Relaxed structures: amorphous SiO2/HfO2 with an oxide layer of 50% Al and 50% Yb

Each slab has the added oxide between SiO2 below and HfO2 above. Learned potentials melted, quenched and relaxed it. DFT then relaxed only its middle, for up to 12 steps.

A slab (Al4Hf24O108Si24Yb4), relaxed in r2SCAN:
164
Lattice="10.5 0 0 0 10.5 0 0 0 29" pbc="T T F"
O 6.786 10.088 5.461
O 1.712 0.873 5.59
O 9.535 0.22 5.666
O 4.285 0.281 5.654
O 4.627 8.132 5.721
O 7.779 2.079 6.021
O 3.583 2.873 6.013
O 4.343 5.45 5.968
O 2.183 6.984 6.036
Si 5.308 9.598 6.072
Si 8.001 0.454 6.199
Si 3.167 1.306 6.222
O 9.868 6.897 6.346
Si 0.483 0.132 6.401
Si 3.774 6.914 6.432
O 8.024 4.979 6.612
O 0.832 9.074 6.675
Si 4.42 4.039 6.796
Si 0.841 7.464 6.824
Si 7.532 3.424 6.944
O 5.934 3.531 7.003
Si 8.569 6.41 7.235
O 7.524 7.674 7.477
O 5.565 9.463 7.669
O 7.997 10.326 7.728
O 0.487 0.898 7.848
O 3.092 1.121 7.827
O 3.866 6.94 8.077
Si 7.041 9.083 8.23
O 8.294 2.97 8.296
O 3.903 4.361 8.31
O 1.005 6.893 8.348
O 9.058 6.115 8.745
Si 1.804 0.98 8.793
Si 3.947 5.738 9.183
Si 10.341 6.715 9.499
O 2.058 10.014 9.496
Si 8.004 2.495 9.827
O 7.229 9.051 9.845
O 6.624 1.66 9.94
O 1.358 1.987 9.986
O 5.396 5.872 9.951
O 9.717 8.122 10.101
O 9.207 1.357 10.176
O 2.904 5.838 10.389
O 0.4 5.906 10.784
O 8.049 3.638 10.948
Si 8.308 8.235 10.864
Si 0.114 1.499 10.98
Si 1.914 9.619 11.056
O 7.517 6.874 11.168
Yb 6.752 0.208 11.348
Si 5.91 6.604 11.296
O 1.736 8.037 11.323
Si 1.819 6.414 11.437
O 5.088 8.023 11.436
O 0.673 0.047 11.608
O 3.32 9.975 11.804
O 8.335 9.22 12.121
O 10.386 2.467 12.221
Si 4.346 8.961 12.568
O 5.729 5.78 12.652
O 7.825 1.057 12.865
O 2.128 5.963 12.934
Yb 8.208 3.131 12.953
O 5.566 9.953 13.083
O 3.735 8.184 13.79
Al 8.364 9.973 13.786
Yb 0.719 2.278 14.138
O 2.212 3.671 14.124
Si 5.78 5.294 14.201
O 6.61 3.936 14.257
Si 2.563 5.185 14.326
O 9.57 3.449 14.583
O 4.197 5.449 14.682
O 8.3 8.35 14.705
Al 5.472 10.42 14.812
O 9.593 0.368 14.873
O 4.139 0.927 14.984
O 7.162 0.231 15.118
O 6.471 6.405 15.267
Si 8.004 7.058 15.59
O 8.957 5.785 15.664
O 1.939 5.939 15.65
Yb 3.734 7.67 15.769
Al 2.841 0.532 15.98
Si 8.463 0.688 15.999
O 1.515 1.683 15.972
O 5.349 9.12 16.003
Al 9.037 4.058 16.117
O 2.316 9.353 16.166
O 8.232 2.199 16.543
O 10.451 3.936 17.312
O 7.78 7.432 17.29
O 8.355 10.289 17.38
O 5.335 4.079 17.611
O 7.887 4.274 17.621
O 5.24 7.314 17.645
O 0.1 7.496 17.577
O 3.052 0.853 17.708
O 2.489 3.991 17.712
Hf 1.307 5.7 17.672
O 2.642 7.327 17.705
Hf 6.423 9.178 17.746
O 5.837 0.641 17.791
O 0.398 0.358 17.892
Hf 1.356 2.232 17.906
Hf 6.564 2.484 17.949
Hf 1.326 9.058 17.934
Hf 6.414 5.743 18.054
Hf 9.187 7.465 19.097
Hf 9.332 0.324 19.173
Hf 3.854 4.009 19.186
Hf 9.254 3.959 19.166
O 10.309 5.672 19.231
Hf 3.913 7.443 19.241
O 5.055 9.218 19.247
Hf 4.191 0.594 19.251
O 10.297 2.266 19.309
O 7.794 2.251 19.508
O 5.121 2.38 19.455
O 5.057 5.699 19.541
O 7.759 9.127 19.526
O 10.306 9.096 19.517
O 2.502 5.718 19.593
O 7.751 5.849 19.598
O 2.55 9.185 19.572
O 2.557 2.26 19.663
O 3.672 0.467 21.263
O 8.922 0.464 21.261
O 3.672 3.97 21.264
O 8.923 3.966 21.26
O 3.673 7.468 21.262
O 8.922 7.465 21.261
O 1.144 0.468 21.458
O 6.393 0.466 21.456
O 1.144 3.966 21.459
O 6.395 3.965 21.457
O 1.145 7.467 21.457
O 6.393 7.465 21.456
Hf 2.257 2.217 21.747
Hf 7.507 2.216 21.743
Hf 2.257 5.719 21.747
Hf 7.508 5.715 21.743
Hf 2.258 9.218 21.745
Hf 7.507 9.216 21.743
Hf 4.921 0.465 22.847
Hf 10.171 0.464 22.847
Hf 4.922 3.966 22.848
Hf 10.17 3.965 22.846
Hf 4.921 7.465 22.846
Hf 10.169 7.465 22.846
O 3.623 2.219 23.221
O 8.873 2.218 23.218
O 3.623 5.722 23.222
O 8.873 5.717 23.219
O 3.624 9.218 23.222
O 8.873 9.216 23.218
O 0.815 2.215 23.27
O 6.066 2.215 23.269
O 0.814 5.716 23.268
O 6.066 5.714 23.268
O 0.815 9.216 23.27
O 6.066 9.215 23.266

A slab (Al4Hf24O108Si24Yb4), relaxed in r2SCAN:
164
Lattice="10.5 0 0 0 10.5 0 0 0 29" pbc="T T F"
O 10.209 9.089 5.429
O 7.659 10.104 5.419
O 9.969 1.146 5.516
O 5.818 1.536 5.534
O 5.078 9.391 5.494
O 4.571 6.675 5.61
O 2.568 8.235 5.629
O 1.618 2.688 5.779
Si 9.177 10.267 5.949
Si 6.171 0 5.995
O 4.926 4.071 5.98
O 2.42 5.132 6.02
Si 4.148 8.184 6.083
Si 1.2 8.951 6.143
O 7.561 3.459 6.168
O 1.77 10.483 6.155
Si 0.911 1.338 6.285
Si 6.017 2.934 6.373
Si 4.015 5.354 6.398
Si 1.333 4.062 6.614
O 10.188 4.301 6.62
Si 8.727 3.839 7.258
O 0.701 8.116 7.447
O 6.209 0.022 7.625
O 9.097 10.41 7.589
O 4.386 8.223 7.706
O 0.667 1.459 7.885
O 5.759 2.565 7.944
O 4.184 5.686 8.007
O 1.819 3.884 8.135
O 8.077 5.046 8.119
O 8.884 2.545 8.231
Si 9.695 1.157 8.475
Si 5.887 1.155 8.735
Si 4.749 7.035 8.766
O 6.361 6.863 8.976
Si 0.97 7.788 8.982
O 1.308 6.236 9.079
O 2.178 8.948 9.324
O 4.512 0.241 9.381
Si 7.329 5.639 9.412
Si 1.782 4.739 9.507
O 9.739 0.66 9.984
O 6.835 1.429 10.004
Si 3.618 9.428 9.96
O 4.318 7.895 10.11
O 10.369 8.134 10.113
O 0.602 3.934 10.314
O 6.454 4.576 10.322
O 8.511 6.148 10.368
O 3.05 4.892 10.453
O 3.335 9.916 11.526
Si 9.749 0.627 11.593
Si 6.904 1.423 11.626
Si 0.075 8.179 11.73
Si 0.241 3.594 11.835
Si 6.365 4.386 11.95
Si 8.709 5.943 11.956
O 8.198 0.585 12.09
O 10.41 2.029 12.05
O 5.554 0.785 12.18
O 9.517 4.566 12.238
O 1.474 7.545 12.242
O 10.483 9.781 12.159
O 7.054 2.907 12.318
Yb 3.141 5.308 12.481
O 9.383 7.318 12.452
Si 4.053 0.41 12.641
O 7.262 5.588 12.615
O 4.951 4.339 12.653
O 1.426 4.024 12.872
O 3.108 1.615 13.107
Yb 2.633 8.489 13.756
O 3.861 6.786 13.863
O 4.253 9.854 13.879
Al 0.937 4.025 14.614
Al 3.216 2.127 14.812
O 0.051 2.542 14.924
O 0.128 5.473 14.907
O 4.899 1.809 15.105
Yb 6.727 2.832 15.063
O 2.574 3.767 15.3
O 8.477 7.473 15.464
O 7.445 0.974 15.556
Al 9.1 5.848 15.55
Al 4.364 7.044 15.556
Yb 5.643 10.177 15.568
O 2.081 1.01 15.727
O 7.884 4.531 15.668
O 2.889 8.102 15.793
O 5.763 8.014 15.912
Si 0.546 1.592 16.104
O 10.057 0.482 16.758
O 3.951 5.992 16.959
Hf 7.629 7.776 17.145
O 4.333 10.178 17.249
O 6.518 2.759 17.336
O 1.14 2.576 17.378
O 9.187 5.939 17.383
Hf 7.992 1.057 17.533
O 3.729 2.614 17.523
O 9.042 2.785 17.503
O 1.43 6.071 17.496
O 6.961 9.731 17.452
Hf 2.678 4.37 17.555
O 6.608 6.065 17.564
Hf 2.486 7.797 17.714
O 1.661 9.609 17.728
Hf 7.858 4.403 17.828
Hf 2.775 0.853 17.899
O 9.28 8.303 18.375
Hf 10.497 6.065 18.93
O 4.073 7.945 18.891
Hf 0.013 9.722 18.919
Hf 5.426 9.713 18.93
Hf 10.374 2.647 19.028
Hf 5.194 2.666 18.961
O 4.04 4.521 19.046
Hf 5.222 6.213 18.953
O 9.289 0.832 19.173
O 6.614 0.996 19.287
O 1.325 4.351 19.301
O 4.107 0.892 19.402
O 1.35 1.01 19.424
O 6.529 4.347 19.436
O 9.29 4.424 19.358
O 1.182 7.814 19.425
O 6.531 7.935 19.391
O 0.167 2.656 21.048
O 5.417 2.659 21.052
O 0.172 6.159 21.05
O 5.42 6.157 21.051
O 0.169 9.661 21.051
O 5.42 9.66 21.052
O 2.695 2.659 21.25
O 7.946 2.657 21.247
O 2.699 6.157 21.248
O 7.948 6.158 21.245
O 2.698 9.659 21.248
O 7.947 9.658 21.255
Hf 1.584 0.907 21.533
Hf 6.835 0.908 21.537
Hf 1.585 4.408 21.535
Hf 6.834 4.408 21.534
Hf 1.586 7.908 21.534
Hf 6.836 7.907 21.536
Hf 4.17 2.657 22.639
Hf 9.421 2.656 22.635
Hf 4.172 6.156 22.638
Hf 9.421 6.156 22.636
Hf 4.172 9.658 22.637
Hf 9.424 9.657 22.639
O 0.22 0.909 23.008
O 5.468 0.909 23.01
O 0.217 4.407 23.005
O 5.467 4.407 23.008
O 0.219 7.909 23.007
O 5.469 7.906 23.008
O 3.026 0.908 23.061
O 8.278 0.909 23.063
O 3.025 4.408 23.063
O 8.276 4.408 23.058
O 3.028 7.908 23.06
O 8.277 7.905 23.062

A slab (Al4Hf24O108Si24Yb4), relaxed in r2SCAN:
164
Lattice="10.5 0 0 0 10.5 0 0 0 29" pbc="T T F"
O 7.376 3.233 5.139
O 6.539 0.26 5.547
Si 7.037 1.801 5.924
O 9.09 5.178 6.039
O 6.461 5.6 6.093
Si 7.638 4.477 6.18
O 8.537 1.467 6.452
O 10.352 9.984 6.509
O 4.227 7.091 6.553
O 6.605 8.215 6.612
O 0.634 2.072 6.732
O 5.668 2.308 6.664
O 10.481 7.232 6.767
Si 6.073 9.755 6.764
Si 5.798 6.813 6.922
O 4.453 9.65 6.901
Si 9.944 0.983 7.039
O 2.06 8.692 7.034
O 3.15 3.108 7.129
O 0.946 4.693 7.141
Si 10.15 5.696 7.165
Si 0.469 8.68 7.284
Si 3.575 8.362 7.371
Si 1.544 3.213 7.47
O 7.687 3.846 7.678
Si 4.573 2.698 7.79
O 6.627 10.364 8.18
O 5.784 6.479 8.529
O 9.738 0.863 8.639
O 4.537 1.378 8.746
O 5.279 3.87 8.705
O 9.519 5.755 8.658
O 0.088 8.867 8.866
O 3.736 7.984 8.96
O 1.504 2.949 9.058
Si 6.876 3.673 9.062
Si 5.978 0.838 9.311
Si 4.532 6.735 9.613
Si 0.031 10.3 9.625
O 6.952 2.086 9.701
O 3.427 5.543 9.831
O 1.495 0.466 9.937
Si 10.287 5.981 10.106
O 1.221 6.854 10.279
Si 1.591 2.046 10.41
O 7.364 4.437 10.352
O 5.472 0.005 10.55
O 0.645 4.645 10.574
Si 2.071 5.502 10.777
O 9.727 9.915 10.952
O 2.924 2.513 11.227
O 9.264 6.524 11.211
O 4.962 7.193 11.152
O 0.249 2.094 11.36
O 7.349 9.486 11.882
Yb 6.992 3.123 11.951
Si 5.995 10.326 12.041
O 2.622 4.905 12.201
O 5.075 4.092 12.257
Si 8.895 9.612 12.277
Si 3.527 3.531 12.409
Si 4.341 7.876 12.499
O 2.757 7.71 12.638
O 6.346 1.223 12.733
O 4.828 9.423 12.704
Si 10.127 1.873 12.826
Si 9.372 6.737 12.833
O 8.819 2.793 13.023
O 9.284 0.396 13.226
O 9.117 8.311 13.156
O 0.427 6.641 13.341
O 8.194 5.861 13.484
O 3.432 2.766 13.814
Yb 6.199 5.472 13.846
Si 1.593 7.703 13.836
O 0.742 1.731 13.943
O 5.073 7.343 13.889
O 1.164 9.251 14.061
O 6.561 3.417 14.406
Yb 7.66 1.552 14.606
O 4.337 0.032 15.001
O 7.029 9.962 14.963
Al 3.61 1.614 15.098
O 2.245 7.154 15.194
Hf 0.484 0.188 15.261
Hf 5.279 8.926 15.286
O 9.393 1.354 15.932
O 5.786 5.363 15.876
O 2.162 1.082 16.061
Al 5.929 3.566 16.107
Al 8.079 9.231 16.183
O 9.803 9.239 16.175
O 4.511 2.441 16.405
O 6.889 7.931 16.434
O 7.071 2.137 16.613
O 4.39 8.113 17.057
Yb 2.38 6.855 17.198
Hf 5.868 6.489 17.538
O 7.62 10.277 17.664
O 4.202 0.143 17.803
O 3.987 5.68 17.827
Hf 8.999 1.454 17.872
O 7.804 5.83 17.933
O 0.415 5.975 17.889
O 0.525 0.591 17.982
Hf 2.533 1.427 18.026
O 5.929 3.848 17.98
Hf 5.738 1.581 18.105
O 1.948 3.287 18.328
Al 9.332 6.543 18.423
O 9.532 3.305 18.523
O 2.177 8.431 18.703
O 9.327 8.203 18.977
O 7.406 2.161 19.134
O 4.163 2.34 19.102
O 5.927 8.043 19.145
Hf 4.165 9.179 19.068
Hf 0.635 4.44 19.213
Hf 7.59 4.16 19.252
Hf 4.087 4.311 19.269
Hf 0.553 9.574 19.278
Hf 7.527 9.27 19.386
O 5.855 0.056 19.736
O 2.313 0.208 19.771
O 9.253 0.155 19.765
O 5.838 5.324 19.833
O 2.357 5.361 19.854
O 9.319 5.452 19.856
O 0.584 4.19 21.418
O 4.078 4.191 21.416
O 7.581 4.195 21.412
O 0.579 9.441 21.415
O 4.087 9.442 21.413
O 7.578 9.443 21.415
O 0.58 1.466 21.614
O 4.084 1.466 21.608
O 7.582 1.471 21.599
O 0.584 6.716 21.61
O 4.081 6.718 21.606
O 7.581 6.719 21.607
Hf 2.331 0.353 21.898
Hf 5.834 0.351 21.897
Hf 9.329 0.353 21.898
Hf 2.332 5.601 21.902
Hf 5.83 5.603 21.897
Hf 9.331 5.604 21.898
Hf 0.581 2.939 23.002
Hf 4.083 2.936 22.999
Hf 7.581 2.937 22.994
Hf 0.582 8.187 22.998
Hf 4.083 8.187 22.997
Hf 7.58 8.188 22.999
O 2.333 1.788 23.425
O 5.836 1.786 23.422
O 9.326 1.789 23.425
O 2.331 4.229 23.376
O 5.83 4.228 23.368
O 9.33 4.231 23.369
O 2.333 7.039 23.425
O 5.83 7.037 23.424
O 9.331 7.039 23.424
O 2.332 9.48 23.366
O 5.831 9.479 23.373
O 9.326 9.48 23.37

A slab (Al4Hf24O108Si24Yb4), relaxed in r2SCAN:
164
Lattice="10.5 0 0 0 10.5 0 0 0 29" pbc="T T F"
O 6.931 1.698 5.302
O 6.355 4.455 5.531
O 7.755 9.486 5.526
O 8.863 3.273 5.651
O 6.727 7.056 5.801
Si 7.271 3.165 5.946
O 9.401 7.14 5.889
Si 6.895 0.259 6.103
O 0.881 2.665 6.139
O 5.298 10.439 6.105
O 4.234 6.1 6.216
Si 8.002 7.991 6.188
Si 5.842 5.8 6.346
O 1.516 6.285 6.354
O 3.029 1.208 6.723
O 3.01 3.944 6.746
Si 10.006 3.238 6.788
Si 2.876 5.554 6.939
Si 10.464 6.344 6.895
Si 2.219 2.569 7.058
O 10.113 4.796 7.234
Si 4.367 0.51 7.309
O 7.133 3.147 7.558
O 7.339 0.576 7.662
O 8.03 8.326 7.772
O 6.109 5.636 7.934
O 9.803 2.257 8.106
O 5.075 1.674 8.211
O 10.271 7.116 8.319
O 4.183 9.731 8.271
Si 6.678 1.872 8.429
O 2.779 5.827 8.539
O 1.797 2.549 8.637
Si 8.895 7.682 8.977
O 5.898 8.054 9.23
Si 0.376 2.315 9.32
Si 6.263 6.477 9.302
O 7.88 6.507 9.619
Si 4.637 8.972 9.632
O 6.806 2.258 9.966
Si 3.434 6.274 9.984
O 3.471 7.923 10.087
O 0.121 3.622 10.206
O 5.018 5.819 10.156
O 9.201 8.702 10.182
O 0.318 1.022 10.313
O 5.182 10.027 10.777
O 2.51 5.611 11.12
O 8.321 3.666 11.4
Si 6.998 2.752 11.486
Si 9.899 3.757 11.63
Si 9.644 8.658 11.734
O 0.718 8.272 11.79
Si 0.087 0.919 11.914
Si 5.803 0.02 12.201
O 6.951 1.259 12.203
O 6.027 3.768 12.311
O 0.064 5.07 12.269
O 9.474 10.25 12.267
O 10.128 2.366 12.49
Si 1.726 5.197 12.496
O 8.833 7.699 12.698
O 1.372 0.52 12.8
O 6.011 6.462 12.813
O 3.006 8.857 13.012
O 6.708 9.384 12.974
Si 1.662 8.043 13.1
O 4.716 0.531 13.248
O 2.193 3.85 13.162
Si 6.41 4.998 13.326
O 1.844 6.499 13.466
O 8.104 4.988 13.691
Al 6.085 7.908 13.829
Al 8.713 6.646 14.041
Al 3.897 9.804 14.195
O 0.779 8.817 14.35
Si 1.21 10.396 14.318
Yb 7.896 0.382 14.373
O 7.7 2.404 14.77
O 5.867 4.736 14.833
Yb 1.776 2.705 14.863
O 4.908 8.586 14.868
O 2.602 0.201 15.036
O 0.056 0.854 14.953
Al 8.664 3.828 15.024
O 7.287 7.238 14.991
O 9.972 6.647 15.216
O 10.362 3.722 15.396
O 3.624 2.764 15.555
O 6.41 0.275 15.923
Yb 5.527 2.571 15.921
O 8.834 9.714 16.09
O 8.201 4.769 16.524
Hf 6.55 5.843 16.462
Hf 10.113 8.009 16.524
Hf 10.095 0.744 16.976
O 0.81 9.62 17.103
O 1.052 2.132 17.232
O 5.338 4.415 17.168
O 5.699 7.482 17.343
Hf 6.807 9.383 17.251
O 8.857 2.277 17.529
Yb 10.124 4.067 17.517
O 8.402 7.645 17.584
O 1.165 7.316 17.838
O 5.105 2.057 18.062
O 7.691 0.048 18.603
O 1.573 4.275 18.552
O 5.13 9.626 18.559
O 10.473 0.524 19.048
Hf 5.113 4.046 19.028
Hf 1.278 9.292 19.028
O 6.625 5.629 19.054
O 9.972 5.654 19.113
O 2.632 0.423 19.159
Hf 1.504 2.228 19.183
O 3.793 5.709 19.196
Hf 4.96 7.46 19.189
Hf 1.615 6.076 19.306
Hf 4.555 0.819 19.389
Hf 8.412 1.681 19.366
Hf 8.319 6.711 19.366
O 3.423 2.86 19.844
O 6.78 2.883 19.835
O 10.149 2.906 19.814
O 3.002 8.169 19.754
O 6.781 8.089 19.88
O 10.277 8.267 19.861
O 1.475 1.617 21.438
O 4.978 1.618 21.437
O 8.473 1.611 21.435
O 1.469 6.866 21.436
O 4.976 6.868 21.433
O 8.479 6.861 21.434
O 1.476 4.142 21.626
O 4.975 4.144 21.624
O 8.475 4.137 21.63
O 1.476 9.392 21.627
O 4.975 9.394 21.625
O 8.477 9.389 21.627
Hf 3.225 3.027 21.919
Hf 6.724 3.024 21.92
Hf 10.226 3.024 21.919
Hf 3.224 8.278 21.916
Hf 6.724 8.276 21.915
Hf 10.225 8.272 21.92
Hf 1.476 0.359 23.019
Hf 4.976 0.36 23.018
Hf 8.475 0.358 23.018
Hf 1.475 5.61 23.018
Hf 4.975 5.611 23.015
Hf 8.475 5.609 23.018
O 10.223 1.649 23.39
O 3.225 1.652 23.39
O 6.726 1.651 23.394
O 3.226 4.461 23.444
O 6.722 4.462 23.445
O 10.227 4.459 23.445
O 3.224 6.902 23.386
O 6.725 6.903 23.386
O 10.223 6.9 23.395
O 3.226 9.71 23.446
O 6.724 9.71 23.441
O 10.226 9.708 23.446

A slab (Al4Hf24O108Si24Yb4), relaxed in r2SCAN:
164
Lattice="10.5 0 0 0 10.5 0 0 0 29" pbc="T T F"
O 0.493 5.216 5.213
O 2.573 7.153 5.4
O 10.473 7.84 5.655
O 10.097 2.412 5.816
Si 1.056 6.641 5.838
O 5.292 7.533 5.92
O 3.752 9.564 5.952
O 7.954 8.522 6.066
Si 0.107 3.94 6.205
O 7.368 5.939 6.28
Si 3.743 7.962 6.253
O 5.491 1.182 6.419
Si 6.806 7.455 6.536
O 10.063 10.273 6.542
Si 9.496 8.738 6.608
O 2.925 1.389 6.691
Si 4.159 0.345 6.845
Si 9.605 1.288 6.924
O 1.523 3.655 6.909
O 8.011 1.134 6.952
O 6.892 3.44 7.073
O 9.396 4.462 7.142
Si 6.64 1.864 7.35
Si 7.82 4.749 7.306
O 1.114 6.364 7.43
Si 2.595 2.684 7.582
O 3.295 7.754 7.817
O 3.906 3.559 7.901
O 6.683 7.696 8.148
O 9.544 8.254 8.169
O 10.08 1.79 8.418
O 5.128 5.672 8.369
O 4.412 10.347 8.381
Si 2.109 6.927 8.562
O 7.615 5.301 8.824
O 6.284 1.548 8.915
O 2.072 2.208 9.018
Si 4.027 4.717 9.022
Si 6.416 6.373 9.032
O 2.714 5.623 9.332
O 1.316 7.94 9.524
Si 5.233 0.543 9.622
Si 0.528 2.262 9.643
Si 10.194 7.812 9.578
O 0.09 3.82 9.74
O 9.943 6.322 10.168
O 4.67 4.176 10.361
O 4.343 1.528 10.589
O 6.243 6.697 10.619
O 9.568 8.868 10.601
O 5.986 10.049 10.615
Si 10.145 4.87 10.861
O 0.298 1.556 11.091
Si 4.636 2.914 11.358
O 8.776 4.486 11.603
O 0.925 4.795 11.911
O 6.093 3.03 12.066
O 3.314 3.29 12.241
Si 6.34 7.185 12.161
Si 9.171 8.765 12.152
Al 7.315 4.226 12.409
O 7.735 8.024 12.365
O 8.781 10.309 12.546
Yb 6.33 10.135 12.585
Al 10.22 0.951 12.662
Si 1.981 3.983 12.803
O 5.324 8.255 12.757
O 6.479 5.755 13.045
O 10.283 8.044 13.023
O 4.638 1.07 13.384
O 0.974 10.463 13.523
O 1.359 2.836 13.765
O 9.446 1.972 13.881
O 2.421 5.049 13.976
O 7.646 3.857 14.134
Al 0.881 8.772 14.172
O 2.272 7.678 14.342
Yb 2.563 1.088 14.451
O 6.952 1.286 14.494
Si 5.366 1.695 14.71
Si 8.186 2.405 14.71
Si 2.939 6.339 14.847
O 4.542 6.209 15.043
O 5.253 3.27 15.113
Hf 6.141 5.074 15.058
Yb 1.102 4.043 15.626
O 10.285 8.577 15.646
O 10.027 5.423 15.664
O 4.573 0.781 15.79
O 2.365 9.871 15.76
O 2.233 2.31 16.252
O 8.331 2.63 16.301
O 2.292 5.789 16.278
O 7.346 6.008 16.379
Hf 9.304 6.977 16.367
Hf 4.075 9.659 16.875
O 5.809 8.782 17.037
Yb 1.063 9.296 17.326
O 2.85 8.1 17.742
O 0.201 7.314 17.849
O 6.447 4.127 17.942
O 8.464 0.407 18.014
O 0.601 0.774 17.961
O 6.019 0.831 17.962
Hf 7.468 2.272 18.044
O 1.118 4.048 17.964
Hf 2.095 2.117 18.195
Hf 2.153 6.292 18.208
O 8.1 7.587 18.174
Al 7.315 5.783 18.297
O 3.302 0.257 18.395
Hf 7.117 9.436 18.395
O 3.695 5.429 18.91
O 8.961 5.414 18.895
O 3.773 2.646 19.228
O 8.984 2.55 19.32
Hf 9.869 0.563 19.518
Hf 10.316 4.119 19.517
Hf 5.102 4.256 19.514
Hf 4.853 0.894 19.573
Hf 9.727 7.675 19.622
O 0.63 9.254 19.708
O 6.385 5.812 19.872
O 8.668 9.353 19.914
O 5.939 9.636 19.948
O 0.949 2.339 19.998
O 6.237 2.414 19.983
O 0.892 5.96 19.953
O 4.979 0.665 21.614
O 10.229 0.662 21.61
O 4.979 4.169 21.616
O 10.231 4.163 21.606
O 4.978 7.665 21.616
O 10.228 7.662 21.607
O 2.259 0.661 21.813
O 7.509 0.661 21.8
O 2.26 4.16 21.81
O 7.509 4.161 21.801
O 2.259 7.663 21.811
O 7.506 7.659 21.808
Hf 1.146 2.411 22.095
Hf 6.394 2.411 22.091
Hf 1.147 5.911 22.091
Hf 6.392 5.909 22.099
Hf 1.145 9.411 22.095
Hf 6.394 9.411 22.093
Hf 3.733 0.661 23.201
Hf 8.98 0.659 23.192
Hf 3.731 4.161 23.202
Hf 8.982 4.159 23.191
Hf 3.731 7.661 23.203
Hf 8.983 7.658 23.192
O 2.586 2.412 23.627
O 5.029 2.414 23.568
O 7.836 2.409 23.615
O 10.277 2.414 23.566
O 2.586 5.912 23.622
O 5.029 5.912 23.578
O 7.836 5.907 23.62
O 10.278 5.909 23.563
O 2.587 9.412 23.626
O 5.031 9.414 23.572
O 7.837 9.412 23.615
O 10.278 9.408 23.566

A slab (Al4Hf24O108Si24Yb4), relaxed in r2SCAN:
164
Lattice="10.5 0 0 0 10.5 0 0 0 29" pbc="T T F"
O 1.396 0.926 5.363
O 4.021 1.155 5.405
O 2.792 8.955 5.41
O 6.609 2.054 5.559
O 0.823 3.657 5.669
Si 2.76 0.124 5.823
O 9.337 1.757 5.81
O 4.731 3.863 5.933
O 4.261 6.503 5.86
Si 0.438 2.083 6.053
Si 5.057 2.26 6.091
Si 2.963 7.455 6.241
O 1.676 6.366 6.258
O 9.622 5.495 6.47
Si 7.914 2.068 6.564
Si 0.707 5.04 6.607
Si 5.08 5.308 6.658
O 6.716 5.609 6.671
Si 8.201 5.135 7.24
O 8.079 3.522 7.268
O 2.84 0.066 7.443
O 0.707 1.94 7.635
O 5.08 1.998 7.704
O 3.342 8.028 7.718
O 7.493 1.018 7.754
O 5.368 9.921 8.017
O 1.086 4.467 8.119
O 4.499 5.243 8.188
Si 3.788 9.513 8.211
Si 6.01 0.874 8.433
O 8.447 5.785 8.697
Si 0.792 3.009 8.838
O 9.349 7.969 9.732
O 2.062 2.941 9.841
Si 4.581 5.315 9.777
O 3.449 9.733 9.759
O 10.01 2.619 9.857
Si 9.34 6.369 9.936
O 5.977 1.277 9.982
O 5.628 6.531 10.116
O 0.4 5.936 10.202
O 9.277 0.073 10.275
O 5.105 3.875 10.266
O 3.109 5.591 10.404
Si 8.844 9.079 10.815
Si 5.249 2.397 10.925
O 2.053 7.903 10.912
O 7.202 8.72 10.886
Si 9.939 1.391 10.985
Si 1.788 6.326 10.974
Si 6.005 7.659 11.235
Si 3.214 9.007 11.17
O 3.788 1.79 11.318
Si 2.277 2.349 11.341
O 8.564 5.871 11.292
O 0.99 1.353 11.547
O 4.637 8.377 11.634
O 6.165 2.589 12.191
O 9.596 8.88 12.205
O 2.764 9.973 12.328
O 9.023 1.549 12.351
O 2.319 3.455 12.551
O 1.619 5.952 12.567
O 6.449 6.789 12.554
Si 7.852 6.051 12.715
Si 1.749 4.624 13.498
O 7.736 4.627 13.573
Al 6.665 3.182 13.68
Si 8.642 1.008 13.841
O 8.783 6.793 13.826
O 0.267 4.166 13.997
Al 2.809 10.192 13.991
O 8.006 9.974 14.121
Yb 10.01 8.635 14.198
O 7.451 1.874 14.496
O 2.81 1.31 14.739
O 5.341 3.399 14.777
O 1.371 9.527 14.755
O 4.352 9.651 14.768
O 9.887 1.004 14.857
O 2.524 5.039 14.922
Hf 9.432 5.172 14.914
O 4.718 6.882 15.044
O 0.198 6.652 15.54
Si 4.388 8.295 15.661
Yb 4.583 1.651 15.781
Yb 1.113 0.849 15.927
Yb 4.991 5.043 15.996
Hf 7.305 9.878 16.04
O 9.03 8.902 16.194
O 8.886 4.014 16.344
Hf 1.882 6.198 16.442
O 2.92 8.066 16.442
O 5.683 8.721 16.676
O 6.524 0.974 17.028
O 3.986 3.204 17.027
O 6.707 5.638 17.099
O 3.264 0.158 17.418
O 0.578 2.094 17.643
O 0.723 4.914 17.629
O 3.628 5.666 17.705
O 0.7 9.918 17.659
Al 2.369 9.031 17.944
Hf 9.559 3.342 18.006
Hf 9.506 8.683 18.14
O 7.597 9.428 18.138
O 1.302 7.501 18.354
Al 5.911 8.774 18.514
O 7.456 3.377 18.58
O 9.099 6.837 18.737
O 3.986 8.472 18.771
Hf 3.718 3.569 18.895
Hf 7.28 5.464 18.875
Hf 7.058 1.42 18.955
O 9.098 1.573 19.019
Hf 0.539 0.793 19.242
Hf 3.855 0.529 19.284
O 5.137 2.137 19.259
Hf 0.445 5.94 19.295
O 6.085 7.191 19.266
O 2.48 2.069 19.445
Hf 4.155 6.573 19.412
O 9.428 4.568 19.687
O 5.372 4.811 19.678
O 5.731 10.165 19.67
O 2.359 5.012 19.816
O 9.669 9.751 19.789
O 2.143 9.945 19.767
O 0.479 0.743 21.399
O 3.988 0.743 21.402
O 7.478 0.744 21.402
O 0.483 5.995 21.399
O 3.987 5.992 21.401
O 7.481 5.994 21.401
O 0.483 3.464 21.589
O 3.985 3.462 21.591
O 7.487 3.464 21.593
O 0.479 8.715 21.603
O 3.982 8.714 21.6
O 7.477 8.713 21.601
Hf 2.235 4.578 21.877
Hf 5.735 4.58 21.877
Hf 9.234 4.578 21.879
Hf 2.23 9.826 21.884
Hf 5.73 9.83 21.889
Hf 9.227 9.827 21.886
Hf 0.481 1.991 22.983
Hf 3.983 1.991 22.984
Hf 7.483 1.992 22.986
Hf 0.479 7.237 22.989
Hf 3.981 7.238 22.989
Hf 7.477 7.238 22.99
O 2.231 0.692 23.356
O 5.731 0.696 23.365
O 9.228 0.692 23.358
O 2.232 3.134 23.402
O 5.733 3.138 23.404
O 9.235 3.136 23.408
O 2.23 5.939 23.355
O 5.732 5.941 23.359
O 9.231 5.94 23.357
O 2.231 8.381 23.412
O 5.728 8.385 23.418
O 9.227 8.382 23.413
